Relaxed crystal structures

K3GaS3 (P21/c), relaxed in r2SCAN:
{"group": "P2_1/c", "cell": {"a": 7.722, "b": 7.492, "c": 15.77, "beta": 117.76}, "sites": [["K", "4e", 0.0826, 0.0449, 0.2896], ["K", "4e", 0.2756, 0.5275, 0.6142], ["K", "4e", 0.3028, 0.0256, 0.5921], ["Ga", "4e", 0.3366, 0.6276, 0.4178], ["S", "4e", 0.0696, 0.7396, 0.4222], ["S", "4e", 0.3456, 0.7109, 0.2823], ["S", "4e", 0.3723, 0.3143, 0.4432]]}

KNa2GaS3 (P21/c), relaxed in r2SCAN:
{"group": "P2_1/c", "cell": {"a": 7.41, "b": 7.082, "c": 14.97, "beta": 119.6}, "sites": [["Na", "4e", 0.0756, 0.0245, 0.2906], ["Na", "4e", 0.2805, 0.5256, 0.6154], ["K", "4e", 0.3064, 0.0179, 0.5887], ["Ga", "4e", 0.3247, 0.623, 0.4128], ["S", "4e", 0.0366, 0.7204, 0.4116], ["S", "4e", 0.3249, 0.7187, 0.2704], ["S", "4e", 0.3797, 0.2966, 0.4342]]}
